Relaxed point defects in CsAlSi3As4 (P2)

Each is one defect in a periodic cell, named by the atoms that it adds and removes. Nearby atoms may have rearranged, and its site needn't be the most stable one. Unless it was free, the lattice is the bulk crystal's, which may come from another functional.

One interstitial Si atom (Al6As24Cs6Si19, charge -3, atomic moments summing to 0.4 μB), loosely relaxed in r2SCAN:
55
Lattice="-7.5117 6.4887 0.0058 0.1004 0 -10.5755 -7.5117 -12.9775 0.0058" pbc="T T T"
Si -4.877 -6.122 -10.262
Al -5.568 -9.598 -9.56
Si -10.205 0.788 -9.592
Si -7.452 -12.844 -9.369
Si -9.355 -9.733 -9.359
Si -11.218 -6.412 -9.42
Si -9.289 -3.207 -9.397
Si -7.615 -6.417 -9.348
Al -5.399 -3.485 -9.266
Si -7.415 0.053 -9.281
Si -3.675 0.05 -9.304
Al -5.513 3.268 -9.305
Si -1.8 -3.202 -9.154
As -7.425 -10.702 -8.388
As -13.091 -7.421 -8.371
As -5.657 -7.443 -8.435
As -11.191 -4.277 -8.432
As -9.459 -7.574 -8.323
As -9.265 -1.065 -8.307
As -5.513 -1.071 -8.35
As -1.749 -0.946 -8.301
As -7.526 -4.283 -8.248
As -7.401 2.206 -8.218
As -3.609 2.153 -8.223
As -3.457 -4.201 -7.838
Cs -11.027 -2.41 -5.449
Cs -7.438 -12.732 -5.304
Cs -7.617 -6.238 -5.349
Cs -11.287 -8.78 -5.218
Cs -3.812 -1.989 -5.15
Cs -7.535 0.219 -5.244
As -5.762 -7.847 -2.851
As -11.328 -4.45 -2.372
As -3.845 -4.384 -2.442
As -7.56 -10.913 -2.292
As -9.384 -1.082 -2.277
As -3.866 2.069 -2.267
As -13.209 -7.638 -2.158
As -9.383 -7.511 -2.209
As -7.429 -4.399 -2.22
As -1.949 -1.154 -2.08
As -5.694 -1.124 -2.096
As -7.543 2.131 -2.149
Si -4.027 -6.677 -1.713
Si -5.656 -9.763 -1.45
Al -9.403 -3.336 -1.26
Al -9.453 -9.754 -1.234
Si -11.279 -6.51 -1.229
Si -7.33 -6.536 -1.151
Si -0.069 -0.01 -1.176
Si -5.661 3.163 -1.16
Si -5.584 -3.373 -1.142
Si -7.604 0.015 -1.087
Si -3.801 -0.009 -1.131
Al -2.025 -3.513 -0.996

One interstitial As atom (Al6As25Cs6Si18, charge +1), relaxed in r2SCAN:
55
Lattice="-7.5117 6.4887 0.0058 0.1004 0 -10.5755 -7.5117 -12.9775 0.0058" pbc="T T T"
Si -11.052 -0.028 -9.642
Al -5.682 -3.201 -9.456
Si -7.481 -6.349 -9.393
Si -9.322 -3.303 -9.418
Si -7.409 0.046 -9.437
Si -3.651 0.057 -9.363
Si -7.417 -12.914 -9.292
Si -9.308 -9.777 -9.312
Si -11.18 -6.451 -9.314
Si -9.219 3.228 -9.304
Al -5.517 3.221 -9.301
Al -13.031 -3.315 -9.224
As -3.707 -4.412 -8.617
As -5.451 -7.335 -8.477
As -9.281 -1.105 -8.464
As -9.289 -7.577 -8.353
As -5.545 -1 -8.387
As -13.056 -7.495 -8.285
As -7.509 -4.282 -8.267
As -1.798 -1.086 -8.322
As -7.455 2.117 -8.26
As -7.488 -10.799 -8.192
As -11.08 -4.365 -8.221
As -3.6 2.116 -8.212
As -4.516 -5.81 -6.712
Cs -3.808 -2.445 -5.374
Cs -7.74 -6.342 -5.262
Cs -7.562 0.131 -5.303
Cs -7.541 -12.808 -5.186
Cs -11.295 -8.799 -5.229
Cs -11.228 -2.483 -5.218
As -7.493 -4.332 -2.353
As -3.818 -4.322 -2.332
As -9.346 -1.035 -2.313
As -3.829 2.132 -2.268
As -7.475 2.189 -2.267
As -7.47 -10.811 -2.173
As -5.699 -7.612 -2.22
As -11.393 -4.367 -2.219
As -5.617 -1.073 -2.24
As -13.171 -7.586 -2.105
As -9.433 -7.486 -2.139
As -1.881 -0.997 -2.14
Si -3.749 -6.479 -1.41
Al -9.417 -3.277 -1.269
Si -5.673 -3.271 -1.292
Si -7.498 0.059 -1.252
Al -9.429 -9.758 -1.164
Si -7.527 -6.402 -1.209
Al -1.909 -3.273 -1.198
Si -3.772 0.049 -1.176
Si -5.636 3.193 -1.159
Si -7.516 -12.921 -1.106
Si -5.651 -9.733 -1.115
Si -11.306 -6.447 -1.121

One interstitial As atom (Al6As25Cs6Si18, charge +3), loosely relaxed in r2SCAN:
55
Lattice="-7.5117 6.4887 0.0058 0.1004 0 -10.5755 -7.5117 -12.9775 0.0058" pbc="T T T"
Si -3.781 -6.555 -9.658
Si -1.81 -3.16 -9.692
Si -7.38 -0.049 -9.653
Si -3.664 0.032 -9.393
Si -7.44 -12.942 -9.326
Si -9.305 -9.81 -9.272
Si -7.433 -6.502 -9.284
Al -13.071 -3.297 -9.251
Al -5.677 -3.237 -9.308
Si -11.17 -6.504 -9.243
Si -9.353 -3.404 -9.168
Al -5.446 3.239 -9.224
As -9.335 -1.018 -8.667
As -3.522 -4.425 -8.649
As -7.642 2.06 -8.597
As -1.822 -1.159 -8.4
As -5.598 -0.976 -8.394
As -9.288 -7.636 -8.266
As -5.489 -7.48 -8.305
As -7.492 -10.857 -8.193
As -13.09 -7.516 -8.239
As -7.473 -4.388 -8.17
As -3.596 2.057 -8.169
As -11.182 -4.427 -8.121
As -9.385 1.062 -7.009
Cs -3.735 -2.511 -5.375
Cs -5.947 1.041 -5.303
Cs -7.405 -12.797 -5.204
Cs -11.018 -8.558 -5.162
Cs -11.132 -2.335 -5.227
Cs -7.486 -6.256 -5.133
As -3.907 -4.414 -2.422
As -7.468 2.146 -2.354
As -9.408 -1.105 -2.301
As -1.905 -0.919 -2.299
As -7.491 -10.846 -2.204
As -5.742 -7.685 -2.212
As -5.587 -1.18 -2.246
As -3.873 2.156 -2.2
As -9.423 -7.5 -2.057
As -11.356 -4.396 -2.137
As -7.518 -4.351 -2.065
As -13.169 -7.627 -2.049
Al -1.952 -3.24 -1.518
Si -3.821 -6.531 -1.418
Si -7.505 -0.011 -1.418
Si -5.594 -3.335 -1.188
Si -3.785 0.03 -1.213
Al -9.418 -9.784 -1.13
Si -5.676 -9.809 -1.115
Si -7.515 -6.49 -1.085
Al -9.463 -3.247 -1.097
Si -0.027 0.032 -1.148
Si -5.724 3.15 -1.12
Si -11.309 -6.484 -1.045

One interstitial As atom (Al6As25Cs6Si18, charge -1), loosely relaxed in r2SCAN:
55
Lattice="-7.5117 6.4887 0.0058 0.1004 0 -10.5755 -7.5117 -12.9775 0.0058" pbc="T T T"
Si -7.402 -12.941 -9.369
Si -11.139 -6.461 -9.358
Si -9.351 -3.268 -9.414
Al -5.405 -3.224 -9.378
Si -11.129 0.044 -9.4
Si -7.387 0.032 -9.385
Si -3.612 0.067 -9.407
Si -9.262 3.175 -9.384
Si -9.267 -9.791 -9.337
Si -7.387 -6.468 -9.284
Al -13.006 -3.294 -9.315
Al -5.488 3.192 -9.337
As -13.029 -7.51 -8.358
As -7.424 -4.195 -8.4
As -9.275 -1.107 -8.397
As -1.77 -1.12 -8.41
As -5.478 -0.981 -8.379
As -7.441 -10.84 -8.264
As -9.285 -7.61 -8.341
As -5.466 -7.512 -8.343
As -3.55 -4.379 -8.275
As -7.435 2.14 -8.295
As -11.078 -4.393 -8.246
As -3.56 2.117 -8.247
As -7.44 -3.491 -6.137
Cs -7.544 -12.891 -5.277
Cs -11.156 -8.709 -5.269
Cs -10.895 -2.425 -5.285
Cs -3.974 -2.445 -5.331
Cs -7.45 0.088 -5.322
Cs -7.286 -6.677 -5.215
As -7.437 -10.834 -2.262
As -11.325 -4.395 -2.309
As -3.776 -4.39 -2.339
As -7.419 2.138 -2.284
As -3.775 2.138 -2.316
As -13.117 -7.607 -2.157
As -7.415 -4.369 -2.245
As -5.6 -1.095 -2.197
As -9.363 -1.005 -2.219
As -1.855 -1.024 -2.221
As -5.605 -7.617 -2.134
As -9.344 -7.489 -2.139
Al -9.389 -3.284 -1.263
Si -7.488 -12.943 -1.188
Al -9.371 -9.769 -1.195
Si -11.248 -6.457 -1.171
Si -3.732 -6.452 -1.201
Si -13.106 -3.322 -1.17
Si -5.56 -3.292 -1.226
Si -7.476 0.034 -1.197
Si -3.722 0.05 -1.217
Al -9.372 3.19 -1.242
Si -5.59 3.176 -1.198
Si -7.456 -6.443 -1.109

One interstitial As atom (Al6As25Cs6Si18, charge -3), loosely relaxed in r2SCAN:
55
Lattice="-7.5117 6.4887 0.0058 0.1004 0 -10.5755 -7.5117 -12.9775 0.0058" pbc="T T T"
Si -7.48 0.094 -9.469
Si -9.367 -9.794 -9.358
Si -11.216 -6.453 -9.411
Si -7.468 -6.459 -9.417
Si -9.336 -3.304 -9.42
Al -5.536 -3.237 -9.4
Si -11.165 0.018 -9.411
Si -3.634 -0.037 -9.4
Al -13.039 -3.288 -9.349
Si 0.042 -0.01 -9.294
Si -9.269 3.183 -9.298
Al -5.57 3.19 -9.274
As -9.346 -7.589 -8.413
As -5.575 -7.497 -8.416
As -7.488 -4.34 -8.366
As -9.308 -1.137 -8.44
As -5.591 -0.995 -8.418
As -7.489 -10.804 -8.339
As -13.054 -7.493 -8.299
As -11.113 -4.384 -8.285
As -3.632 -4.397 -8.322
As -3.624 2.07 -8.269
As -1.738 -1.179 -8.153
As -7.491 2.247 -8.074
As -7.656 3.824 -6.098
Cs -11.232 -2.212 -5.368
Cs -11.669 -8.878 -5.295
Cs -7.644 -6.363 -5.342
Cs -3.634 -2.36 -5.325
Cs -7.453 0.297 -5.3
Cs -7.525 -12.419 -5.23
As -11.372 -4.394 -2.367
As -7.471 -4.365 -2.32
As -3.792 -4.396 -2.303
As -5.59 -1.169 -2.344
As -9.448 -1.049 -2.308
As -7.464 2.068 -2.252
As -3.853 2.104 -2.322
As -5.667 -7.615 -2.22
As -9.441 -7.528 -2.233
As -1.897 -1.024 -2.192
As -7.497 -10.85 -2.15
As -13.212 -7.629 -2.145
Al -9.436 -3.295 -1.293
Si -5.616 -3.303 -1.266
Al -9.475 -9.782 -1.207
Si -11.318 -6.465 -1.216
Si -7.547 -6.469 -1.234
Si -3.762 -6.486 -1.235
Si -13.129 -3.3 -1.204
Si -7.49 -0.11 -1.236
Si -3.813 0.012 -1.201
Si -5.656 3.139 -1.153
Al -9.374 3.18 -1.167
Si -0.039 -0.006 -1.106

One interstitial As atom (Al6As25Cs6Si18, charge +2, atomic moments summing to 0.5 μB), relaxed in r2SCAN:
55
Lattice="-7.5117 6.4887 0.0058 0.1004 0 -10.5755 -7.5117 -12.9775 0.0058" pbc="T T T"
Si -1.83 -3.159 -9.681
Si -11.185 -0.115 -9.502
Si -7.458 -0.108 -9.516
Si -7.453 -12.945 -9.36
Si -3.68 0.041 -9.393
Si -9.323 -9.816 -9.305
Si -11.178 -6.497 -9.303
Si -7.42 -6.505 -9.325
Si -9.346 -3.399 -9.291
Al -13.06 -3.32 -9.284
Al -5.651 -3.261 -9.287
Al -5.468 3.234 -9.243
As -3.51 -4.416 -8.572
As -7.642 2.082 -8.584
As -9.311 -1.145 -8.444
As -1.83 -1.141 -8.412
As -5.576 -0.996 -8.37
As -9.296 -7.635 -8.324
As -13.096 -7.506 -8.284
As -5.51 -7.519 -8.322
As -7.499 -10.859 -8.238
As -11.157 -4.432 -8.182
As -7.498 -4.403 -8.219
As -3.607 2.069 -8.173
As -9.328 1.663 -6.802
Cs -3.854 -2.358 -5.255
Cs -10.995 -2.26 -5.287
Cs -6.058 1.041 -5.307
Cs -7.457 -12.805 -5.245
Cs -11.058 -8.503 -5.209
Cs -7.393 -6.337 -5.186
As -3.898 -4.454 -2.371
As -9.405 -1.106 -2.268
As -1.921 -0.938 -2.3
As -7.474 2.093 -2.286
As -7.494 -10.852 -2.232
As -5.68 -7.683 -2.182
As -11.373 -4.428 -2.241
As -7.487 -4.382 -2.154
As -5.63 -1.186 -2.187
As -3.878 2.135 -2.244
As -13.18 -7.651 -2.093
As -9.407 -7.521 -2.111
Al -1.953 -3.256 -1.502
Si -3.779 -6.549 -1.295
Si -7.535 -0.045 -1.296
Al -9.429 -9.798 -1.166
Si -5.608 -3.361 -1.167
Al -9.457 -3.321 -1.185
Si -3.8 0.024 -1.211
Si -0.03 0.022 -1.181
Si -11.305 -6.497 -1.115
Si -7.502 -6.502 -1.127
Si -13.169 -3.348 -1.144
Si -5.705 3.14 -1.127

One interstitial As atom (Al6As25Cs6Si18, charge -2, atomic moments summing to 0.3 μB), loosely relaxed in r2SCAN:
55
Lattice="-7.5117 6.4887 0.0058 0.1004 0 -10.5755 -7.5117 -12.9775 0.0058" pbc="T T T"
Si -7.466 -12.936 -9.397
Si -9.333 -9.776 -9.394
Si -11.19 -6.408 -9.414
Si -7.488 -6.428 -9.383
Si -3.678 -6.433 -9.384
Si -1.884 -3.262 -9.418
Si -3.682 0.063 -9.424
Al -5.512 3.272 -9.384
Al -5.56 -9.759 -9.346
Si -9.335 -3.284 -9.346
Al -5.568 -3.253 -9.338
Si -7.478 0.049 -9.324
As -9.354 -7.583 -8.406
As -13.063 -7.453 -8.396
As -5.591 -7.479 -8.393
As -9.352 -1.099 -8.361
As -1.836 -1.085 -8.41
As -5.544 -0.982 -8.371
As -7.507 -10.816 -8.306
As -11.144 -4.36 -8.257
As -3.642 -4.365 -8.273
As -7.506 -4.328 -8.273
As -3.626 2.134 -8.302
As -7.499 2.309 -8.328
As -7.498 3.088 -6.058
Cs -7.497 -12.842 -5.326
Cs -11.548 -8.914 -5.338
Cs -7.606 -6.391 -5.29
Cs -3.455 -2.393 -5.313
Cs -11.243 -2.198 -5.276
Cs -7.37 -0.132 -5.243
As -7.481 -10.825 -2.29
As -3.872 -4.384 -2.318
As -11.358 -4.333 -2.324
As -7.503 -4.323 -2.274
As -7.48 2.104 -2.272
As -3.838 2.115 -2.342
As -13.181 -7.581 -2.196
As -5.68 -7.587 -2.176
As -9.437 -7.487 -2.21
As -5.646 -1.116 -2.18
As -9.425 -0.995 -2.163
As -1.903 -0.996 -2.223
Al -9.434 -9.77 -1.252
Al -1.925 -3.291 -1.268
Si -7.538 -12.938 -1.198
Si -5.656 -9.777 -1.209
Si -11.31 -6.42 -1.22
Si -7.561 -6.433 -1.194
Si -3.789 -6.447 -1.186
Al -9.44 -3.266 -1.207
Si -5.652 -3.295 -1.195
Si -3.786 0.042 -1.222
Si -5.645 3.195 -1.236
Si -7.526 0.02 -1.121

Cs in place of one Al atom (Al5As24Cs7Si18, charge +2), relaxed in r2SCAN:
54
Lattice="-7.5117 6.4887 0.0058 0.1004 0 -10.5755 -7.5117 -12.9775 0.0058" pbc="T T T"
Cs -5.654 -9.8 -9.849
Si -3.656 0.02 -9.364
Si -7.399 0.057 -9.361
Si -9.247 3.173 -9.354
Si -7.437 -12.935 -9.327
Si -9.339 -9.861 -9.344
Si -11.127 -6.421 -9.299
Si -7.401 -6.442 -9.335
Si -3.644 -6.41 -9.342
Si -9.351 -3.306 -9.302
Al -5.456 -3.272 -9.318
Al -5.568 3.223 -9.34
As -9.282 -7.647 -8.401
As -13.037 -7.483 -8.368
As -9.279 -1.083 -8.379
As -1.792 -1.133 -8.381
As -7.421 -4.334 -8.299
As -5.532 -1.01 -8.346
As -3.664 2.098 -8.259
As -3.527 -4.328 -8.228
As -7.451 2.145 -8.239
As -5.504 -7.056 -8.065
As -7.954 -11.102 -7.937
As -10.766 -4.556 -7.918
Cs -11.11 -2.052 -5.375
Cs -11.138 -8.856 -5.284
Cs -7.763 -6.148 -5.273
Cs -3.754 -2.298 -5.261
Cs -7.399 0.143 -5.264
Cs -7.413 6.208 -5.228
As -7.611 -10.916 -2.426
As -11.171 -4.434 -2.43
As -5.623 -7.443 -2.323
As -3.796 -4.362 -2.296
Si -13.145 -3.29 -2.285
As -3.825 2.099 -2.298
As -7.442 2.151 -2.291
As -7.449 -4.316 -2.208
As -5.617 -1.12 -2.168
As -9.36 -0.99 -2.166
As -1.88 -1.024 -2.163
As -13.124 -7.606 -2.134
As -9.401 -7.495 -2.142
Si -7.493 -12.965 -1.171
Al -9.442 -9.769 -1.213
Si -7.518 -6.431 -1.16
Si -3.718 -6.426 -1.178
Si -5.583 -3.293 -1.164
Al -9.384 -3.229 -1.168
Si -3.762 0.025 -1.171
Si -7.462 0.064 -1.171
Al -9.367 3.189 -1.199
Si -5.62 3.168 -1.187
Si -11.287 -6.45 -1.143

Cs in place of one Al atom (Al5As24Cs7Si18, charge +4), relaxed in r2SCAN:
54
Lattice="-7.5117 6.4887 0.0058 0.1004 0 -10.5755 -7.5117 -12.9775 0.0058" pbc="T T T"
Si -9.422 -9.707 -9.576
Cs -13.099 -3.637 -9.561
Si -9.335 -3.005 -9.565
Si -7.406 -6.538 -9.433
Si -10.991 -6.367 -9.364
Si -3.634 -0.126 -9.366
Si -3.697 -6.406 -9.299
Si -0.077 -0.013 -9.327
Si -7.344 0.117 -9.334
Si -9.204 3.082 -9.305
Al -5.5 3.402 -9.313
Al -5.404 -3.249 -9.223
As -9.278 -7.678 -8.425
As -7.752 -4.403 -8.444
As -9.252 -0.983 -8.372
As -12.989 -7.262 -8.321
As -1.808 -1.28 -8.339
As -5.541 -1.013 -8.273
As -5.581 -7.178 -8.151
As -3.506 -4.386 -8.153
As -3.377 1.929 -8.176
As -7.3 2.188 -8.179
As -8.341 -11.044 -8.005
As -10.264 -4.476 -7.973
Cs -11.153 -1.881 -5.361
Cs -11.253 -8.857 -5.272
Cs -7.623 -6.138 -5.312
Cs -3.804 -2.375 -5.183
Cs -7.333 0.187 -5.204
Cs -7.516 6.243 -5.204
As -11.218 -4.41 -2.493
As -7.584 -10.948 -2.371
As -9.431 -7.473 -2.271
As -7.452 -4.339 -2.253
As -3.872 2.016 -2.339
Si -5.651 -9.771 -2.162
As -5.615 -7.475 -2.243
As -3.844 -4.36 -2.194
As -9.356 -0.871 -2.212
As -7.406 2.181 -2.224
As -13.126 -7.596 -2.106
As -5.648 -1.175 -2.08
As -1.885 -1.08 -2.142
Al -9.488 -9.765 -1.411
Al -9.4 -3.159 -1.39
Si -7.561 -6.46 -1.233
Si -11.267 -6.418 -1.204
Si -3.763 -0.034 -1.164
Si -0.011 -0.029 -1.153
Si -5.554 3.18 -1.16
Si -3.721 -6.428 -1.119
Si -5.669 -3.349 -1.086
Si -7.448 0.091 -1.135
Al -9.368 3.147 -1.148

Cs in place of one Al atom (Al5As24Cs7Si18, charge -2), loosely relaxed in r2SCAN:
54
Lattice="-7.5117 6.4887 0.0058 0.1004 0 -10.5755 -7.5117 -12.9775 0.0058" pbc="T T T"
Cs -12.968 -3.352 -10.328
Si -7.361 -6.425 -9.297
Si -3.742 -6.403 -9.288
Si -9.417 -3.367 -9.274
Al -5.491 -3.263 -9.31
Si -7.446 0.047 -9.339
Si -3.652 0.031 -9.297
Si -9.309 3.194 -9.297
Al -5.558 3.2 -9.284
Si -7.42 -12.879 -9.199
Si -9.208 -9.909 -9.239
Si -11.099 -6.419 -9.246
As -9.244 -7.657 -8.395
As -9.339 -1.1 -8.42
As -13.004 -7.529 -8.318
As -7.465 -4.27 -8.332
As -1.782 -1.134 -8.319
As -5.562 -1.005 -8.325
As -5.554 -7.339 -8.151
As -3.59 -4.332 -8.193
As -7.489 2.142 -8.225
As -3.637 2.115 -8.245
As -7.542 -10.91 -7.976
As -10.939 -4.537 -7.91
Cs -11.091 -2.076 -5.463
Cs -7.716 -6.128 -5.29
Cs -10.736 -8.993 -5.249
Cs -14.704 -6.559 -5.231
Cs -3.689 -2.205 -5.238
Cs -7.544 0.109 -5.244
Si -5.756 -9.782 -3.157
As -11.203 -4.522 -2.596
As -7.676 -10.986 -2.43
As -5.647 -7.414 -2.369
As -3.822 -4.34 -2.274
As -7.503 -4.291 -2.171
As -3.832 2.135 -2.191
As -7.491 2.161 -2.248
As -13.141 -7.603 -2.066
As -9.381 -7.517 -2.073
As -5.641 -1.083 -2.143
As -9.437 -1.003 -2.108
As -1.871 -1.019 -2.091
Al -9.524 -3.306 -1.183
Si -5.618 -3.268 -1.161
Al -1.915 -3.288 -1.153
Si -7.524 0.057 -1.151
Si -7.498 -12.931 -1.061
Al -9.374 -9.793 -1.11
Si -11.268 -6.412 -1.117
Si -7.472 -6.433 -1.138
Si -3.821 -6.421 -1.141
Si -3.768 0.036 -1.117
Si -5.668 3.179 -1.124

Cs in place of one Al atom (Al5As24Cs7Si18, charge -4), loosely relaxed in r2SCAN:
54
Lattice="-7.5117 6.4887 0.0058 0.1004 0 -10.5755 -7.5117 -12.9775 0.0058" pbc="T T T"
Cs -13.002 -3.376 -10.388
Si -7.461 0.054 -9.351
Si -7.334 -6.403 -9.289
Si -3.832 -6.395 -9.317
Si -9.412 -3.335 -9.281
Al -5.505 -3.266 -9.341
Si -1.828 -3.305 -9.303
Si -3.651 0.015 -9.313
Al -5.558 3.203 -9.282
Si -7.406 -12.88 -9.223
Si -9.206 -9.89 -9.206
Si -11.078 -6.425 -9.249
As -9.362 -1.067 -8.428
As -9.246 -7.649 -8.344
As -12.99 -7.518 -8.328
As -7.47 -4.243 -8.31
As -1.779 -1.133 -8.34
As -5.576 -0.995 -8.342
As -3.623 -4.334 -8.182
As -3.639 2.113 -8.239
As -7.499 2.15 -8.23
As -5.575 -7.387 -8.132
As -7.549 -10.928 -7.954
As -10.958 -4.514 -7.944
Cs -11.041 -2.133 -5.434
Cs -7.633 -6.15 -5.261
Cs -3.698 -2.14 -5.262
Cs -10.628 -9.039 -5.189
Cs -14.633 -6.589 -5.236
Cs -7.605 0.087 -5.236
Si -5.745 -9.942 -3.243
As -11.169 -4.562 -2.598
As -7.691 -11.042 -2.453
As -5.671 -7.518 -2.359
As -3.842 -4.295 -2.316
As -7.524 -4.243 -2.191
As -5.678 -1.033 -2.15
As -3.806 2.131 -2.162
As -7.504 2.185 -2.239
As -13.079 -7.607 -2.05
As -1.87 -1.031 -2.078
As -9.544 -0.918 -2.073
As -9.273 -7.514 -2.015
Al -1.95 -3.283 -1.158
Al -9.535 -3.241 -1.2
Si -5.635 -3.232 -1.194
Si -7.585 0.064 -1.173
Al -9.333 -9.797 -1.088
Si -14.988 -6.47 -1.058
Si -11.19 -6.451 -1.121
Si -7.304 -6.359 -1.089
Si -4.034 -6.343 -1.119
Si -3.763 0.005 -1.109
Si -5.655 3.169 -1.124

Cs in place of one Al atom (Al5As24Cs7Si18, charge +1, atomic moments summing to 0.5 μB), relaxed in r2SCAN:
54
Lattice="-7.5117 6.4887 0.0058 0.1004 0 -10.5755 -7.5117 -12.9775 0.0058" pbc="T T T"
Cs -13.075 -3.386 -9.948
Si -3.658 0.028 -9.357
Si -7.417 0.053 -9.364
Si -9.269 3.18 -9.371
Si -7.436 -12.914 -9.277
Si -9.279 -9.879 -9.295
Si -11.108 -6.429 -9.258
Si -7.365 -6.433 -9.307
Si -3.697 -6.41 -9.31
Si -9.38 -3.326 -9.266
Al -5.465 -3.257 -9.333
Al -5.561 3.207 -9.342
As -9.249 -7.654 -8.404
As -13.03 -7.507 -8.367
As -9.309 -1.084 -8.401
As -1.793 -1.143 -8.391
As -7.43 -4.297 -8.334
As -5.541 -1.003 -8.348
As -7.467 2.148 -8.257
As -3.655 2.106 -8.27
As -3.548 -4.325 -8.247
As -5.526 -7.204 -8.078
As -7.782 -11.022 -7.908
As -10.823 -4.564 -7.875
Cs -11.158 -2.066 -5.394
Cs -11.072 -8.863 -5.289
Cs -7.797 -6.087 -5.304
Cs -3.747 -2.295 -5.279
Cs -7.445 0.123 -5.283
Cs -7.4 6.2 -5.224
As -7.622 -10.918 -2.458
As -11.167 -4.448 -2.468
Si -5.638 -9.771 -2.35
As -5.627 -7.423 -2.347
As -3.805 -4.368 -2.307
As -3.811 2.12 -2.276
As -7.447 2.153 -2.306
As -7.468 -4.31 -2.19
As -5.621 -1.104 -2.174
As -9.38 -1 -2.156
As -1.874 -1.009 -2.159
As -13.128 -7.592 -2.11
As -9.397 -7.495 -2.115
Al -9.413 -9.772 -1.172
Si -3.735 -6.426 -1.16
Si -5.585 -3.282 -1.177
Si -3.762 0.036 -1.167
Si -7.48 0.066 -1.178
Al -9.376 3.194 -1.216
Si -5.632 3.173 -1.185
Si -7.495 -12.941 -1.145
Si -11.282 -6.439 -1.118
Si -7.509 -6.431 -1.138
Al -9.416 -3.24 -1.144

Cs in place of one Al atom (Al5As24Cs7Si18, charge +5, atomic moments summing to 0.5 μB), relaxed in r2SCAN:
54
Lattice="-7.5117 6.4887 0.0058 0.1004 0 -10.5755 -7.5117 -12.9775 0.0058" pbc="T T T"
Si -9.421 -9.728 -9.559
Si -9.322 -3.013 -9.575
Si -7.459 -6.483 -9.479
Cs -13.109 -3.535 -9.469
Si -10.991 -6.378 -9.354
Si -3.633 -0.119 -9.362
Si -11.106 0.061 -9.419
Si -7.325 0.119 -9.352
Al -5.422 -3.214 -9.283
Si -0.074 -0.042 -9.301
Si -9.233 3.056 -9.302
Al -5.515 3.422 -9.297
As -9.256 -7.686 -8.412
As -7.747 -4.378 -8.402
As -9.222 -0.988 -8.377
As -12.98 -7.26 -8.272
As -1.829 -1.3 -8.325
As -5.539 -1.009 -8.269
As -5.526 -6.988 -8.185
As -3.607 -4.447 -8.165
As -7.33 2.184 -8.186
As -3.373 1.925 -8.149
As -8.344 -11.073 -7.983
As -10.25 -4.488 -7.975
Cs -11.275 -8.853 -5.254
Cs -7.664 -6.174 -5.28
Cs -11.096 -1.915 -5.327
Cs -3.79 -2.355 -5.195
Cs -7.288 0.25 -5.2
Cs -7.524 6.254 -5.177
As -11.224 -4.424 -2.474
As -7.588 -10.963 -2.308
As -9.436 -7.488 -2.269
As -5.628 -7.497 -2.273
As -7.458 -4.336 -2.281
As -9.327 -0.892 -2.259
As -3.878 2.014 -2.337
As -3.851 -4.361 -2.245
As -7.412 2.186 -2.19
Si -5.658 -9.798 -2.132
As -13.127 -7.603 -2.074
As -5.634 -1.166 -2.101
As -1.891 -1.091 -2.126
Al -9.503 -9.771 -1.392
Al -9.399 -3.165 -1.405
Si -7.561 -6.456 -1.274
Si -11.26 -6.429 -1.19
Si -11.22 0.043 -1.218
Si -3.761 -0.03 -1.159
Si -7.442 0.078 -1.15
Al -9.402 3.132 -1.156
Si -5.67 -3.345 -1.134
Si -5.549 3.171 -1.141
Si -7.531 6.431 -1.117

Cs in place of one Al atom (Al5As24Cs7Si18, charge +3, atomic moments summing to 0.5 μB), relaxed in r2SCAN:
54
Lattice="-7.5117 6.4887 0.0058 0.1004 0 -10.5755 -7.5117 -12.9775 0.0058" pbc="T T T"
Cs -12.944 -3.693 -9.732
Si -9.376 -3.036 -9.572
Si -7.37 -6.581 -9.46
Si -9.338 -9.896 -9.385
Si -10.944 -6.475 -9.353
Si -3.728 -6.384 -9.318
Si -3.67 0.016 -9.306
Si 0.048 -0.006 -9.274
Si -7.404 0.156 -9.338
Si -9.324 3.175 -9.293
Al -5.539 3.293 -9.274
Al -5.47 -3.183 -9.249
As -7.744 -4.416 -8.511
As -9.19 -7.744 -8.429
As -9.295 -0.988 -8.404
As -12.926 -7.368 -8.322
As -1.813 -1.161 -8.323
As -5.586 -0.96 -8.274
As -5.565 -7.295 -8.208
As -3.619 -4.346 -8.165
As -3.637 2.098 -8.218
As -7.461 2.226 -8.194
As -10.214 -4.564 -7.964
As -7.947 -11.078 -7.926
Cs -11.144 -1.988 -5.416
Cs -11.114 -8.896 -5.262
Cs -7.553 -6.129 -5.35
Cs -3.747 -2.263 -5.195
Cs -7.359 0.232 -5.214
Cs -7.426 6.182 -5.182
As -11.224 -4.456 -2.532
As -7.615 -10.943 -2.364
As -5.609 -7.468 -2.304
As -7.478 -4.331 -2.265
As -3.881 2.069 -2.263
Si -5.666 -9.782 -2.249
As -9.408 -7.539 -2.239
As -3.872 -4.326 -2.221
As -9.376 -0.873 -2.228
As -7.465 2.206 -2.235
As -13.131 -7.606 -2.095
As -5.653 -1.123 -2.085
As -1.9 -1.027 -2.111
Al -9.443 -3.169 -1.407
Si -7.548 -6.469 -1.256
Al -9.475 -9.79 -1.242
Si -11.244 -6.46 -1.202
Si -3.736 -6.404 -1.149
Si -5.698 -3.31 -1.113
Al -1.904 -3.295 -1.145
Si -3.782 0.013 -1.109
Si -7.482 0.115 -1.145
Si -5.629 3.188 -1.121
Si -7.504 6.474 -1.114
